Relaxed structures: R3m NiS(10-11) on P63/mmc Ti3Al(10-10)

2 cells of NiS(10-11) on 2 of Ti3Al(10-10), with [10-1-2] along [1-210]; the film is strained by −1.9% and −2.4% in the plane and +2.2% along its normal. The learned potential PET-MAD placed the film on the substrate, for up to three pairs of terminations. DFT then relaxed up to 6 Å on each side of the interface, with the rest of the substrate held and the rest of the film rigid, and the same atoms of each slab alone.

The interface (12 Al, 24 Ni, 24 S and 36 Ti atoms), relaxed in r2SCAN+rVV10:
96
Lattice="0 5.7405 0 -9.2475 0 0 0 0 38.4" pbc="T T F"
Ti -5.784 1.369 6.776
Ti -1.16 1.369 6.776
Ti -5.783 4.375 6.773
Ti -1.16 4.375 6.773
Al -8.095 2.872 7.434
Al -3.471 2.872 7.434
Ti -8.093 0.001 7.558
Ti -3.469 0.001 7.558
Ti -5.781 2.871 9.075
Ti -1.157 2.871 9.075
Al -5.783 0.002 9.168
Al -1.159 0.002 9.168
Ti -8.093 1.414 9.932
Ti -3.469 1.414 9.932
Ti -8.094 4.33 9.932
Ti -3.47 4.33 9.932
Ti -5.78 1.405 11.63
Ti -1.156 1.405 11.63
Ti -5.78 4.335 11.63
Ti -1.156 4.335 11.63
Al -8.092 0 12.441
Al -3.468 0 12.441
Ti -8.092 2.87 12.476
Ti -3.468 2.87 12.476
Ti -5.78 0 14.064
Ti -1.156 0 14.064
Al -5.78 2.87 14.098
Al -1.156 2.87 14.098
Ti -8.092 1.465 14.91
Ti -3.468 1.465 14.91
Ti -8.092 4.276 14.91
Ti -3.468 4.276 14.91
Ti -1.158 1.438 16.562
Ti -5.781 1.467 16.573
Ti -1.157 4.238 16.553
Ti -5.781 4.26 16.597
Al -8.07 2.853 17.468
Al -3.493 2.854 17.469
Ti -8.136 5.726 17.539
Ti -3.429 5.726 17.539
Al -5.782 0.064 18.893
Ti -1.158 2.806 18.857
Ti -5.782 2.854 19.078
Al -1.159 5.583 19.13
Ti -8.066 1.415 20.011
Ti -3.498 1.415 20.012
Ti -8.102 4.277 20.025
Ti -3.465 4.282 20.027
S -1.159 1.733 20.884
S -5.785 4.431 20.868
Ni -5.781 0.875 21.141
Ni -1.16 3.911 21.154
Ni -9.2 0.191 21.983
Ni -2.367 0.192 21.983
Ni -7.002 3.01 22.019
Ni -4.567 3.01 22.017
S -7.366 1.001 22.684
S -4.2 1.003 22.687
S -8.813 3.915 22.697
S -2.756 3.915 22.695
S -1.161 0.701 23.872
S -5.784 3.554 23.875
Ni -5.784 0.015 24.12
Ni -1.16 2.898 24.12
Ni -6.991 2.038 24.995
Ni -4.577 2.037 24.994
Ni -9.199 4.911 24.989
Ni -2.37 4.911 24.99
S -7.326 0.007 25.742
S -4.243 0.007 25.744
S -8.863 2.882 25.743
S -2.706 2.882 25.742
S -5.783 2.568 26.811
S -1.159 5.438 26.811
Ni -1.161 1.887 27.113
Ni -5.785 4.757 27.113
Ni -6.996 1.005 28.006
Ni -4.575 1.004 28.009
Ni -9.198 3.874 28.009
Ni -2.372 3.876 28.006
S -8.911 1.794 28.73
S -2.659 1.796 28.727
S -7.283 4.666 28.727
S -4.287 4.664 28.73
S -5.786 1.587 29.88
S -1.162 4.457 29.88
Ni -1.163 0.907 30.258
Ni -5.787 3.777 30.258
Ni -7.148 0.065 30.718
Ni -4.429 0.064 30.724
Ni -9.053 2.934 30.724
Ni -2.524 2.936 30.718
S -8.735 1.087 31.732
S -2.838 1.089 31.731
S -7.461 3.959 31.731
S -4.112 3.957 31.732

The strained slab of R3m NiS(10-11) alone (24 Ni and 24 S atoms), relaxed in r2SCAN+rVV10:
48
Lattice="0 5.7405 0 -9.2475 0 0 0 0 24" pbc="T T F"
S -1.166 1.307 6.478
S -5.79 4.178 6.479
Ni -5.789 0.47 7.099
Ni -1.165 3.34 7.098
Ni -9.235 0.033 7.803
Ni -2.345 0.033 7.804
Ni -6.968 2.903 7.804
Ni -4.611 2.903 7.803
S -7.37 0.871 8.403
S -4.209 0.871 8.405
S -8.833 3.742 8.405
S -2.746 3.741 8.403
S -1.166 0.589 9.603
S -5.79 3.459 9.603
Ni -1.166 2.812 9.861
Ni -5.79 5.682 9.861
Ni -6.997 1.958 10.735
Ni -4.582 1.958 10.734
Ni -9.206 4.828 10.734
Ni -2.373 4.829 10.735
S -8.878 2.784 11.464
S -2.702 2.784 11.463
S -7.326 5.654 11.463
S -4.254 5.654 11.464
S -5.789 2.494 12.554
S -1.165 5.365 12.554
Ni -1.167 1.813 12.855
Ni -5.791 4.684 12.855
Ni -7.002 0.932 13.749
Ni -2.378 3.802 13.749
Ni -4.58 0.93 13.752
Ni -9.204 3.8 13.752
S -8.917 1.721 14.473
S -2.665 1.722 14.47
S -7.289 4.592 14.47
S -4.293 4.591 14.473
S -5.792 1.513 15.623
S -1.168 4.384 15.623
Ni -1.169 0.833 16
Ni -5.793 3.704 16
Ni -9.058 2.861 16.467
Ni -2.53 2.862 16.46
Ni -7.154 5.732 16.46
Ni -4.434 5.731 16.467
S -8.741 1.014 17.474
S -2.844 1.016 17.474
S -7.467 3.886 17.474
S -4.117 3.884 17.474

The interface (12 Al, 24 Ni, 24 S and 36 Ti atoms), relaxed in r2SCAN+rVV10:
96
Lattice="0 5.7405 0 -9.2475 0 0 0 0 38.4" pbc="T T F"
Ti -5.781 0.005 6.694
Ti -1.157 0.005 6.694
Al -5.782 2.874 6.733
Al -1.158 2.874 6.733
Ti -8.093 1.465 7.547
Ti -3.47 1.465 7.547
Ti -8.086 4.28 7.548
Ti -3.463 4.28 7.548
Ti -5.782 1.438 9.183
Ti -1.159 1.438 9.183
Ti -5.779 4.302 9.185
Ti -1.155 4.302 9.185
Ti -8.091 0.003 10.042
Ti -3.468 0.003 10.042
Al -8.096 2.872 10.016
Al -3.472 2.872 10.016
Ti -5.78 2.87 11.627
Ti -1.156 2.87 11.627
Al -5.78 0 11.661
Al -1.156 0 11.661
Ti -8.092 1.405 12.473
Ti -3.468 1.405 12.473
Ti -8.092 4.335 12.473
Ti -3.468 4.335 12.473
Ti -5.78 1.405 14.164
Ti -1.156 1.405 14.164
Ti -5.78 4.335 14.164
Ti -1.156 4.335 14.164
Al -8.092 0 14.976
Al -3.468 0 14.976
Ti -8.092 2.87 15.01
Ti -3.468 2.87 15.01
Ti -1.156 0.026 16.536
Ti -5.779 5.691 16.54
Al -5.78 2.857 16.639
Al -1.156 2.871 16.619
Ti -8.04 1.445 17.519
Ti -3.52 1.445 17.518
Ti -8.13 4.301 17.534
Ti -3.429 4.301 17.535
Ti -1.157 1.318 18.875
Ti -5.779 4.365 18.915
Ti -1.155 4.179 19.167
Ti -5.78 1.457 19.29
Al -8.223 2.827 19.994
Al -3.335 2.826 19.994
Ti -8.068 0.002 20.183
Ti -3.492 0 20.181
S -1.156 0.097 20.923
S -5.779 3.156 20.961
Ni -1.154 2.25 21.299
Ni -5.78 5.303 21.261
Ni -7.016 1.648 21.972
Ni -4.542 1.647 21.972
Ni -9.179 4.346 22.004
Ni -2.38 4.345 22.003
S -7.407 5.343 22.755
S -4.151 5.342 22.755
S -8.824 2.415 22.907
S -2.734 2.414 22.906
S -5.779 2.089 23.89
S -1.156 4.926 23.907
Ni -1.155 1.366 24.244
Ni -5.779 4.291 24.163
Ni -6.988 0.544 25.032
Ni -4.57 0.544 25.031
Ni -9.186 3.392 25.034
Ni -2.373 3.392 25.034
S -8.84 1.383 25.845
S -2.719 1.384 25.844
S -4.24 4.25 25.796
S -7.319 4.25 25.795
S -5.778 1.05 26.858
S -1.155 3.921 26.858
Ni -1.157 0.369 27.16
Ni -5.78 3.24 27.16
Ni -9.194 2.356 28.056
Ni -2.368 2.358 28.053
Ni -6.991 5.229 28.053
Ni -4.57 5.227 28.056
S -8.906 0.277 28.777
S -2.655 0.278 28.774
S -7.278 3.148 28.774
S -4.282 3.147 28.777
S -5.781 0.07 29.927
S -1.157 2.94 29.927
Ni -5.782 2.26 30.305
Ni -1.159 5.13 30.305
Ni -9.048 1.417 30.771
Ni -2.52 1.418 30.765
Ni -7.143 4.288 30.765
Ni -4.424 4.287 30.771
S -7.457 2.442 31.779
S -4.107 2.44 31.779
S -8.731 5.31 31.779
S -2.833 5.312 31.779
